Relaxed surfaces of Mg5Ca4V6O24 (I4122)

Miller indices refer to the conventional cell with roughly a = 12.3 Å, c = 12.4 Å. A slab's termination, or an adsorbate's site, needn't be the most stable one. Unless it was free, the lattice is the bulk crystal's, which may come from another functional.

A (001) slab (16 Ca, 20 Mg, 96 O and 24 V atoms), relaxed in r2SCAN with the first 75 atoms held:
156
Lattice="12.3955 0 0 0 12.3955 0 0 0 28.9518" pbc="T T F"
O 8.619 0.53 11.804
O 2.565 5.699 11.753
O 9.83 6.697 11.753
O 3.776 11.865 11.804
O 6.879 5.001 12.246
O 5.517 7.395 12.246
O 10.463 2.713 12.316
O 4.288 3.548 12.284
O 8.107 8.847 12.284
O 1.933 9.683 12.316
O 0.637 1.153 12.708
O 11.758 11.243 12.708
Ca 3.099 1.521 12.943
V 9.297 1.613 12.943
Mg 6.203 3.149 12.908
V 3.099 4.631 12.943
Ca 9.297 4.726 12.943
Ca 3.099 7.669 12.943
V 9.297 7.765 12.943
Mg 6.192 9.246 12.908
V 3.099 10.783 12.943
Ca 9.297 10.875 12.943
Mg 12.39 3.149 12.979
Mg 0.005 9.246 12.979
O 5.56 1.153 13.179
O 6.835 11.243 13.179
O 8.131 2.713 13.57
O 1.909 3.548 13.603
O 11.715 5.001 13.641
O 0.681 7.395 13.641
O 10.486 8.847 13.603
O 4.265 9.683 13.57
O 9.974 0.53 14.082
O 3.632 5.699 14.133
O 8.763 6.697 14.133
O 2.422 11.865 14.082
V 6.198 0 14.333
Mg 0 0 14.476
V 0 6.198 14.619
O 5.699 3.632 14.819
O 6.697 8.763 14.819
O 11.865 2.422 14.87
O 0.53 9.974 14.87
O 7.395 0.681 15.311
O 3.548 1.909 15.349
O 8.847 10.486 15.349
O 5.001 11.715 15.311
O 9.683 4.265 15.381
O 2.713 8.131 15.381
O 1.153 5.56 15.773
O 11.243 6.835 15.773
Mg 9.246 0.005 15.973
Ca 1.521 3.099 16.009
V 4.631 3.099 16.009
Ca 7.669 3.099 16.009
V 10.783 3.099 16.009
Mg 3.149 6.203 16.044
Mg 9.246 6.192 16.044
V 1.613 9.297 16.009
Ca 4.726 9.297 16.009
V 7.765 9.297 16.009
Ca 10.875 9.297 16.009
Mg 3.149 12.39 15.973
O 1.153 0.637 16.244
O 11.243 11.758 16.244
O 9.683 1.933 16.636
O 2.713 10.463 16.636
O 3.548 4.288 16.668
O 7.395 5.517 16.706
O 5.001 6.879 16.706
O 8.847 8.107 16.668
O 11.865 3.776 17.147
O 0.53 8.619 17.147
O 5.699 2.565 17.198
O 6.697 9.83 17.198
O 6.628 1.319 7.746
O 5.767 11.076 7.746
O 7.057 4.358 8.433
O 5.339 8.038 8.433
V 6.198 0 8.614
O 0.496 2.621 8.597
Mg 6.198 6.198 8.605
O 11.899 9.775 8.597
O 9.004 2.017 9.116
O 3.392 10.379 9.116
O 2.708 4.314 9.168
O 9.687 8.082 9.168
V 7.948 3.33 9.509
V 4.448 9.066 9.509
V 1.578 3.102 9.746
V 10.818 9.293 9.746
O 5 0.617 9.829
Ca 4.708 2.983 9.815
Ca 7.688 9.412 9.815
O 7.395 11.779 9.829
Ca 10.996 2.853 9.934
Ca 1.399 9.543 9.934
Mg 9.239 0.13 9.969
Mg 3.177 6.007 9.979
Mg 9.219 6.388 9.979
Mg 3.157 12.265 9.969
O 5.07 5.517 10.118
O 7.325 6.879 10.118
O 9.184 4.419 10.162
O 3.212 7.977 10.162
O 2.654 1.832 10.289
O 9.742 10.563 10.289
O 11.176 0.633 10.567
O 1.219 11.762 10.567
O 6.864 2.793 10.712
O 5.532 9.603 10.712
O 0.525 3.574 11.011
O 11.871 8.822 11.011
V 6.198 6.198 11.316
Mg 6.198 0 11.464
V 0 0 11.57
V 0 0 17.402
Mg 0 6.198 17.696
V 6.198 6.198 17.701
O 3.604 0.483 17.893
O 8.791 11.913 17.893
O 9.86 5.572 17.963
O 2.536 6.824 17.963
O 11.785 1.222 18.381
O 0.611 11.174 18.381
O 1.882 2.682 18.5
O 10.514 9.714 18.5
O 8.015 3.217 18.676
O 5.434 5.052 18.713
O 6.961 7.343 18.713
O 4.381 9.179 18.676
Mg 12.371 3.187 19.01
Mg 6.063 3.268 19.007
Mg 6.333 9.128 19.007
Mg 0.025 9.208 19.01
Ca 9.551 1.387 19.084
V 3.122 1.608 19.116
V 9.273 10.787 19.116
Ca 2.844 11.008 19.084
V 9.249 4.45 19.155
Ca 3.093 4.865 19.239
Ca 9.302 7.53 19.239
V 3.147 7.945 19.155
O 0.683 5.017 19.275
O 11.712 7.378 19.275
O 4.348 2.669 19.728
O 10.497 3.369 19.682
O 1.899 9.026 19.682
O 8.047 9.727 19.728
O 2.559 0.575 20.275
O 8.631 5.443 20.285
O 3.764 6.953 20.285
O 9.836 11.821 20.275
V 0 6.198 20.535
O 11.198 5.624 21.455
O 1.197 6.771 21.455

A (101) slab (16 Ca, 20 Mg, 96 O and 24 V atoms), relaxed in r2SCAN with the first 106 atoms held:
156
Lattice="10.6963 0 0 3.514 10.1026 0 0 0 35.053" pbc="T T F"
O 4.118 5.27 11.699
O 2.521 0.323 11.834
Mg 9.98 3.231 11.822
Mg 6.337 8.369 11.83
Mg 4.638 3.291 11.862
Mg 11.696 8.322 11.912
O 5.122 1.27 12.026
O 9.04 5.013 12.467
O 12.679 6.671 12.636
O 6.482 3.773 12.693
O 11.678 3.949 12.725
O 9.886 7.679 12.745
V 7.342 5.219 12.839
O 4.669 7.776 12.834
V 3.677 6.417 12.929
Ca 7.324 1.405 12.996
O 9.457 2.266 13.536
O 3.53 3.122 13.56
O 7.327 8.537 13.657
O 11.998 9.365 13.685
Ca 3.681 0.812 14.031
V 1.92 3.288 14.031
Ca 10.815 5.823 14.031
V 8.999 8.376 14.031
O 7.08 5.869 14.377
O 9.397 10.009 14.405
O 1.548 1.713 14.501
O 3.923 5.937 14.526
V 9.085 2.656 15.133
Ca 5.438 7.668 15.065
O 7.475 2.166 15.228
V 12.525 8.905 15.222
O 1.604 4.391 15.336
O 9.366 7.309 15.317
O 9.401 4.34 15.425
O 3.478 9.242 15.369
O 12.163 7.233 15.594
O 6.289 9.704 16.036
Mg 8.165 5.811 16.149
Mg 1.025 0.722 16.2
Mg 6.367 0.786 16.232
O 4.523 1.747 16.227
Mg 2.84 5.76 16.239
O 10.023 1.864 16.363
O 11.566 9.637 16.491
O 6.921 7.292 16.928
O 4.084 7.18 17.123
O 3.925 4.259 17.185
O 7.082 4.422 17.168
O 8.914 9.309 17.207
Ca 10.886 3.937 17.32
Mg 10.851 7.714 17.3
V 7.242 8.951 17.255
O 1.965 2.179 17.411
V 3.663 2.604 17.402
O 9.539 5.999 17.746
O 6.887 1.646 18.022
O 12.335 5.798 17.953
O 4.181 9.926 18.056
Ca 9.129 0.752 18.389
V 7.328 3.287 18.389
Ca 5.567 5.763 18.389
V 3.763 8.301 18.389
O 12.787 8.44 18.723
O 9.022 3.163 18.757
O 6.824 9.485 18.826
O 4.039 2.09 19.032
V 9.176 6.523 19.377
O 10.136 7.988 19.367
Ca 5.544 0.139 19.459
Mg 1.989 1.414 19.479
V 2.006 5.228 19.523
O 11.815 3.766 19.572
O 6.336 3.892 19.61
O 7.527 6.82 19.594
O 4.716 7.629 19.655
O 3.678 4.987 19.851
O 10.634 1.37 20.288
O 7.786 0.274 20.416
Mg 10.005 3.373 20.547
Mg 6.466 8.337 20.539
Mg 4.668 3.325 20.629
O 9.703 5.43 20.552
Mg 11.821 8.397 20.579
O 12.304 6.376 20.743
O 2.012 0.016 21.184
O 5.651 1.675 21.354
O 13.664 8.879 21.41
O 8.164 9.055 21.443
O 2.858 2.683 21.462
V 0.314 0.223 21.556
V 7.346 1.42 21.646
O 8.337 2.78 21.551
Ca 3.81 6.511 21.713
O 5.943 7.373 22.253
O 10.713 8.228 22.277
O 10.995 3.541 22.374
O 4.97 4.369 22.402
Ca 3.787 0.826 22.748
V 1.971 3.38 22.748
Ca 10.863 5.918 22.748
V 9.103 8.394 22.748
O 10.748 0.872 23.094
O 2.369 5.012 23.122
O 7.592 0.94 23.243
O 8.73 6.819 23.219
O 11.429 5.835 8.259
O 3.581 9.239 8.261
O 7.878 2.347 8.365
O 11.344 8.662 8.362
Ca 7.306 8.942 8.735
V 10.644 7.203 8.785
O 8.877 7.292 8.754
O 2.638 0.898 9.091
Mg 4.22 2.199 9.204
O 3.546 6.508 9.178
Ca 8.92 0.358 9.255
O 5.324 0.591 9.253
V 3.785 8.19 9.51
V 7.456 3.216 9.703
O 7.925 4.836 9.685
O 5.627 3.385 9.86
Ca 5.604 5.735 9.925
O 5.543 8.107 9.935
Ca 1.947 5.39 10.399
O 10.88 6.918 10.541
V 2.024 1.437 10.621
O 11.091 1.903 10.636
O 3.007 2.914 10.643
O 13.364 8.743 10.682
Mg 8.869 6.631 10.829
V 5.584 0.075 10.856
O 8.164 8.749 10.924
O 8.306 2.403 10.969
O 10.755 9.933 11.122
O 6.943 6.43 11.654
Ca 9.255 2.738 23.749
V 5.505 3.808 23.934
V 5.561 7.793 23.901
O 2.349 2.335 24.002
O 3.933 7.216 24.064
O 8.829 9.429 24.082
O 5.076 2.142 24.184
O 7.224 3.911 24.17
O 5.687 9.508 24.213
Mg 6.3 0.818 24.615
Mg 7.983 5.669 24.615
Mg 1.12 1.013 24.738
O 9.797 4.86 24.674
Mg 3.122 5.593 24.919
O 6.56 6.953 24.95
O 4.76 4.633 25.161
O 10.703 2.417 25.559
O 12.307 4.971 25.922
V 10.795 4.166 26
O 10.051 4.445 27.39

A (100) slab (16 Ca, 20 Mg, 96 O and 24 V atoms), relaxed in r2SCAN with the first 66 atoms held:
156
Lattice="12.2615 0 0 0 12.3955 0 0 0 28.1135" pbc="T T F"
Mg 4.634 0.005 11.755
Ca 1.533 1.471 11.806
V 7.663 1.613 11.806
V 1.533 4.585 11.806
Ca 7.663 4.726 11.806
Mg 4.562 6.192 11.755
Ca 1.533 7.719 11.806
V 7.663 7.765 11.806
V 1.533 10.828 11.806
Ca 7.663 10.875 11.806
Mg 10.693 0.005 11.856
Mg 10.764 6.192 11.856
O 3.971 1.933 12.192
O 5.225 4.265 12.192
O 8.853 6.697 12.34
O 11.388 8.107 12.255
O 10.069 10.486 12.255
O 0.343 11.896 12.34
O 6.525 0.53 12.483
O 2.671 5.667 12.483
O 8.291 2.713 12.972
O 0.905 3.485 12.972
O 7.004 8.847 12.995
O 2.192 9.746 12.995
V 4.598 3.099 13.292
V 10.729 9.297 13.338
Ca 10.729 3.099 13.433
Ca 4.598 9.297 13.384
O 10.031 0.681 13.708
O 11.426 5.517 13.708
O 4.834 6.835 13.752
O 4.362 11.758 13.752
O 2.23 1.197 14.224
O 6.966 5.001 14.224
O 1.297 7.35 14.267
O 7.899 11.243 14.267
O 5.737 2.422 14.374
O 3.459 3.776 14.374
O 9.539 8.763 14.406
O 11.919 9.83 14.406
V 3.209 0 14.905
Mg 6.131 0 14.905
V 9.053 0 14.905
Mg 1.568 3.048 14.899
Mg 7.628 3.149 14.899
V 0.143 6.198 14.905
Mg 3.065 6.198 14.905
V 5.987 6.198 14.905
Mg 7.628 9.246 14.91
Mg 1.568 9.347 14.91
O 11.919 2.565 15.404
O 9.539 3.632 15.404
O 3.459 8.619 15.435
O 5.737 9.974 15.435
O 7.899 1.153 15.542
O 1.297 5.045 15.542
O 6.966 7.395 15.586
O 2.23 11.198 15.586
O 4.362 0.637 16.057
O 4.834 5.56 16.057
O 11.426 6.879 16.102
O 10.031 11.715 16.102
Ca 4.598 3.099 16.426
Ca 10.729 9.297 16.376
V 10.729 3.099 16.472
V 4.598 9.297 16.517
O 3.684 6.589 7.4
O 5.513 12.004 7.4
O 10.701 0.212 7.527
O 10.756 5.986 7.527
O 8.829 7.931 8.113
O 0.367 10.662 8.113
O 7.451 1.412 8.18
O 1.745 4.786 8.18
V 9.55 6.448 8.566
V 11.907 12.146 8.566
V 6.34 0.132 8.652
V 2.856 6.066 8.652
Mg 1.172 3.013 8.816
Mg 8.024 3.184 8.816
Mg 1.64 9.341 8.818
Mg 7.556 9.252 8.818
Mg 9.169 0.313 8.928
Mg 0.027 5.885 8.928
O 0.716 1.093 8.978
O 8.481 5.104 8.978
O 1.593 7.323 9.157
O 7.603 11.27 9.157
O 9.658 2.29 9.342
O 11.8 3.907 9.342
O 5.788 8.678 9.266
O 3.408 9.915 9.266
O 5.252 0.771 9.877
O 3.944 5.426 9.877
O 10.632 6.879 9.917
O 10.825 11.714 9.917
Ca 4.598 3.099 10.248
V 4.598 9.297 10.245
Ca 10.729 9.297 10.245
V 10.729 3.099 10.358
O 7.074 2.787 10.626
O 2.122 3.411 10.626
O 8.339 8.888 10.655
O 0.857 9.706 10.655
O 8.797 0.534 11.159
O 0.399 5.663 11.159
O 6.49 6.674 11.278
O 2.706 11.919 11.278
O 11.429 1.947 11.436
O 10.029 4.251 11.436
O 3.906 8.103 11.355
O 5.29 10.49 11.355
O 2.151 2.537 16.882
O 7.046 3.661 16.882
O 0.988 8.824 16.915
O 8.208 9.769 16.915
O 2.746 6.657 17.372
O 6.45 11.936 17.372
O 0.289 0.487 17.588
O 10.143 1.899 17.601
O 11.314 4.298 17.601
O 8.907 5.711 17.588
O 5.173 8.117 17.658
O 4.023 10.476 17.658
Mg 4.522 0.117 17.925
Mg 4.674 6.081 17.925
Mg 10.848 6.306 17.853
Mg 10.609 12.287 17.853
Ca 7.565 1.611 18.002
Ca 1.631 4.587 18.002
Ca 7.788 7.767 18.011
Ca 1.409 10.827 18.011
V 1.502 1.513 18.148
V 7.695 4.685 18.148
V 1.593 7.698 18.1
V 7.603 10.895 18.1
O 10.089 8.045 18.311
O 11.369 10.548 18.311
O 5.287 1.859 18.394
O 3.91 4.338 18.394
O 2.652 0.32 18.656
O 6.544 5.878 18.656
O 0.467 6.519 18.662
O 8.73 12.074 18.662
O 0.703 2.609 19.207
O 8.493 3.589 19.207
O 2.449 8.663 19.218
O 6.747 9.93 19.218
Ca 10.729 3.099 19.451
Ca 4.598 9.297 19.519
V 10.729 9.297 19.492
V 4.598 3.099 19.575
O 11.982 8.774 20.387
O 9.476 9.819 20.387
O 3.392 2.495 20.477
O 5.804 3.703 20.477
